Relaxed structures: F-43m AlP(110) on I-42d CuAlS2(101)

3 cells of AlP(110) on 2 of CuAlS2(101), with [001] along [010]; the film is strained by +1.0% and −3.4% in the plane and +1.3% along its normal. The learned potential PET-MAD placed the film on the substrate, for up to three pairs of terminations. DFT then relaxed up to 6 Å on each side of the interface, with the rest of the substrate held and the rest of the film rigid, and the same atoms of each slab alone.

The interface (46 Al, 16 Cu, 30 P and 32 S atoms), relaxed in r2SCAN+rVV10:
124
Lattice="5.2772 0 0 0 11.7037 0 0 0 50.4" pbc="T T F"
S 3.625 3.98 6.506
S 0.986 9.832 6.506
Cu 5.18 2.683 7.116
Cu 2.542 8.535 7.116
Cu 4.951 5.254 7.745
Cu 2.312 11.106 7.745
S 1.429 1.525 8.045
S 4.068 7.377 8.045
Al 2.724 3.387 8.449
Al 0.085 9.239 8.449
S 1.389 5.112 9.162
S 4.028 10.964 9.162
Al 5.268 1.062 9.744
Al 2.629 6.914 9.744
S 3.947 2.801 10.302
S 1.308 8.653 10.302
Cu 5.276 4.571 10.905
Cu 2.637 10.423 10.905
S 1.284 0.474 11.5
S 3.923 6.326 11.5
Cu 2.639 2.234 12.089
Cu 0 8.086 12.089
S 1.319 4.01 12.709
S 3.958 9.862 12.709
Al 2.639 5.755 13.267
Al 0 11.607 13.267
S 3.993 1.663 13.855
S 1.354 7.515 13.855
Al 0 3.424 14.444
Al 2.639 9.276 14.444
S 3.958 5.169 15.002
S 1.319 11.02 15.002
Cu 2.639 1.093 15.622
Cu 0 6.945 15.622
S 1.284 2.853 16.211
S 3.923 8.705 16.211
Cu 2.639 4.614 16.799
Cu 0 10.466 16.799
S 3.958 0.538 17.419
S 1.319 6.39 17.419
Al 0 2.283 17.977
Al 2.639 8.134 17.977
S 3.993 4.043 18.566
S 1.354 9.895 18.566
Al 5.271 5.816 19.141
Al 2.65 11.644 19.174
S 3.978 7.586 19.677
S 1.287 1.643 19.764
Cu 2.618 3.422 20.29
Cu 0.012 9.348 20.34
S 1.316 5.212 20.853
S 3.928 11.097 20.98
Cu 2.543 7.076 21.383
Cu 0.064 1.087 21.667
S 3.966 2.882 22.062
S 1.273 8.801 22.163
Al 5.181 4.753 22.548
Al 2.665 10.445 22.729
S 3.976 6.498 23.041
S 1.447 0.502 23.584
Al 2.7 2.439 23.846
Al 0.169 7.903 24.025
S 1.047 3.903 24.283
S 4.201 9.949 24.384
Al 1.882 0.279 26.054
P 3.243 2.183 26.102
Al 1.713 7.716 26.076
P 2.941 9.851 26.137
P 3.379 6.092 26.157
Al 2.034 4.263 26.341
P 0.511 0.173 27.976
Al 4.556 2.177 28.07
P 0.528 4.148 28.131
P 0.531 8.025 28.116
Al 4.448 9.924 28.052
Al 4.437 6.101 28.168
Al 1.827 0.205 30.007
P 3.182 2.142 30.008
P 3.167 9.977 30.033
Al 1.855 4.103 30.063
P 3.14 6.067 30.113
Al 1.84 8.025 30.057
P 0.527 0.21 32.008
Al 4.483 2.16 32.008
P 0.527 4.111 32.008
Al 4.483 6.062 32.008
P 0.527 8.013 32.008
Al 4.483 9.963 32.008
Al 1.844 0.21 33.965
P 3.166 2.161 33.965
Al 1.844 4.111 33.965
P 3.166 6.062 33.965
Al 1.844 8.012 33.965
P 3.166 9.963 33.965
P 0.527 0.21 35.922
Al 4.483 2.16 35.922
P 0.527 4.111 35.922
Al 4.483 6.062 35.922
P 0.527 8.013 35.922
Al 4.483 9.963 35.922
Al 1.844 0.21 37.879
P 3.166 2.161 37.879
Al 1.844 4.111 37.879
P 3.166 6.062 37.879
Al 1.844 8.012 37.879
P 3.166 9.963 37.879
Al 4.502 2.163 39.807
Al 4.502 6.064 39.807
Al 4.502 9.966 39.807
P 0.554 0.212 39.851
P 0.554 4.114 39.851
P 0.554 8.015 39.851
P 3.168 2.161 41.765
P 3.168 6.062 41.765
P 3.168 9.963 41.765
Al 1.843 0.21 41.867
Al 1.843 4.111 41.867
Al 1.843 8.012 41.867
Al 4.888 2.163 43.325
Al 4.888 6.065 43.325
Al 4.888 9.966 43.325
P 0.691 0.211 43.929
P 0.691 4.112 43.929
P 0.691 8.013 43.929

The strained slab of F-43m AlP(110) alone (30 Al and 30 P atoms), relaxed in r2SCAN+rVV10:
60
Lattice="5.2772 0 0 0 11.7037 0 0 0 32" pbc="T T F"
P 3.332 2.163 7.015
P 3.332 6.065 7.016
P 3.331 9.966 7.016
Al 2.252 0.213 7.618
Al 2.253 4.115 7.618
Al 2.252 8.016 7.619
Al 4.488 2.161 9.074
Al 4.49 6.062 9.074
Al 4.488 9.963 9.073
P 0.533 0.21 9.181
P 0.534 4.111 9.18
P 0.534 8.012 9.181
Al 1.87 0.207 11.134
P 3.198 2.156 11.092
Al 1.872 4.108 11.135
P 3.198 6.059 11.091
Al 1.872 8.011 11.135
P 3.199 9.961 11.091
P 0.536 0.202 13.064
Al 4.492 2.153 13.064
P 0.536 4.104 13.064
Al 4.492 6.054 13.064
P 0.536 8.005 13.064
Al 4.492 9.955 13.064
Al 1.854 0.202 15.021
P 3.175 2.153 15.021
Al 1.854 4.103 15.021
P 3.175 6.054 15.021
Al 1.854 8.004 15.021
P 3.175 9.955 15.021
P 0.536 0.202 16.978
Al 4.492 2.153 16.978
P 0.536 4.104 16.978
Al 4.492 6.054 16.978
P 0.536 8.005 16.978
Al 4.492 9.955 16.978
Al 1.854 0.202 18.935
P 3.175 2.153 18.935
Al 1.854 4.103 18.935
P 3.175 6.054 18.935
Al 1.854 8.004 18.935
P 3.175 9.955 18.935
P 0.563 0.204 20.907
Al 4.511 2.155 20.863
P 0.563 4.106 20.907
Al 4.511 6.056 20.863
P 0.563 8.007 20.907
Al 4.511 9.958 20.863
P 3.178 2.153 22.821
P 3.178 6.054 22.821
P 3.178 9.955 22.821
Al 1.852 0.202 22.923
Al 1.852 4.103 22.923
Al 1.852 8.004 22.923
Al 4.897 2.156 24.381
Al 4.897 6.057 24.381
Al 4.897 9.958 24.381
P 0.701 0.203 24.985
P 0.701 4.104 24.985
P 0.701 8.005 24.985

The interface (46 Al, 16 Cu, 30 P and 32 S atoms), relaxed in r2SCAN+rVV10:
124
Lattice="5.2772 0 0 0 11.7037 0 0 0 51.2" pbc="T T F"
S 1.328 1.626 6.748
S 3.966 7.478 6.748
S 1.307 5.178 7.68
S 3.946 11.03 7.68
Al 2.225 3.203 7.906
Al 4.864 9.055 7.906
Al 0.011 0.973 8.386
Al 2.65 6.825 8.386
S 4.05 2.791 9.089
S 1.412 8.643 9.089
Cu 0.157 4.574 9.549
Cu 2.795 10.426 9.549
S 1.29 0.417 10.203
S 3.929 6.269 10.203
Cu 2.597 2.208 10.752
Cu 5.235 8.059 10.752
S 1.332 4.004 11.429
S 3.97 9.855 11.429
Al 2.639 5.755 11.977
Al 0 11.607 11.977
S 3.993 1.663 12.566
S 1.354 7.515 12.566
Al 0 3.424 13.154
Al 2.639 9.276 13.154
S 3.958 5.169 13.712
S 1.319 11.02 13.712
Cu 2.639 1.093 14.332
Cu 0 6.945 14.332
S 1.284 2.853 14.921
S 3.923 8.705 14.921
Cu 2.639 4.614 15.509
Cu 0 10.466 15.509
S 3.958 0.538 16.129
S 1.319 6.39 16.129
Al 0 2.283 16.687
Al 2.639 8.134 16.687
S 3.993 4.043 17.276
S 1.354 9.895 17.276
Al 0 5.803 17.865
Al 2.639 11.655 17.865
S 1.319 1.696 18.422
S 3.958 7.548 18.422
Cu 2.639 3.472 19.042
Cu 0 9.324 19.042
S 1.303 5.269 19.633
S 3.948 11.069 19.612
Cu 5.265 1.141 20.229
Cu 2.711 6.979 20.298
S 4.003 2.988 20.733
S 1.308 8.72 20.893
Al 0.023 4.71 21.406
Al 2.676 10.452 21.368
S 1.472 0.576 21.882
S 3.964 6.387 22.155
Al 2.673 2.414 22.469
Al 0.059 8.106 22.695
Cu 5.002 0.173 23.14
S 1.38 4.174 23.141
S 3.988 9.897 23.143
S 4.027 1.9 24.066
Cu 2.868 5.695 24.247
S 1.242 7.437 24.537
Cu 4.823 3.926 24.564
Cu 2.825 8.934 24.813
P 3.972 5.18 26.258
Al 0.04 7.137 26.538
P 3.974 9.039 26.684
P 3.689 1.105 26.752
Al 4.942 3.028 26.919
Al 4.972 11.023 27.237
Al 2.716 5.072 28.424
P 1.358 6.992 28.514
P 1.325 3.151 28.586
Al 2.695 8.925 28.633
Al 2.642 1.17 28.779
P 1.387 10.893 28.778
P 3.944 5.08 30.507
Al 0.065 6.989 30.548
Al 0.041 3.171 30.596
P 3.988 8.931 30.61
P 4.014 1.203 30.672
Al 5.269 10.905 30.659
Al 2.672 1.168 32.562
P 1.35 3.119 32.562
Al 2.672 5.069 32.562
P 1.35 7.02 32.562
Al 2.672 8.97 32.562
P 1.35 10.921 32.562
P 3.989 1.168 34.519
Al 0.033 3.119 34.519
P 3.989 5.069 34.519
Al 0.033 7.02 34.519
P 3.989 8.971 34.519
Al 0.033 10.921 34.519
Al 2.672 1.168 36.476
P 1.35 3.119 36.476
Al 2.672 5.069 36.476
P 1.35 7.02 36.476
Al 2.672 8.97 36.476
P 1.35 10.921 36.476
P 3.989 1.168 38.432
Al 0.033 3.119 38.433
P 3.989 5.069 38.432
Al 0.033 7.02 38.433
P 3.989 8.971 38.432
Al 0.033 10.921 38.433
Al 2.653 1.17 40.361
P 1.324 3.121 40.405
Al 2.653 5.072 40.361
P 1.324 7.022 40.405
Al 2.653 8.973 40.361
P 1.324 10.923 40.405
P 3.986 1.168 42.319
P 3.986 5.069 42.319
P 3.986 8.97 42.319
Al 0.035 3.118 42.421
Al 0.035 7.019 42.421
Al 0.035 10.921 42.421
Al 2.267 1.171 43.879
Al 2.267 5.072 43.879
Al 2.267 8.973 43.879
P 1.186 3.119 44.483
P 1.186 7.02 44.483
P 1.186 10.922 44.483
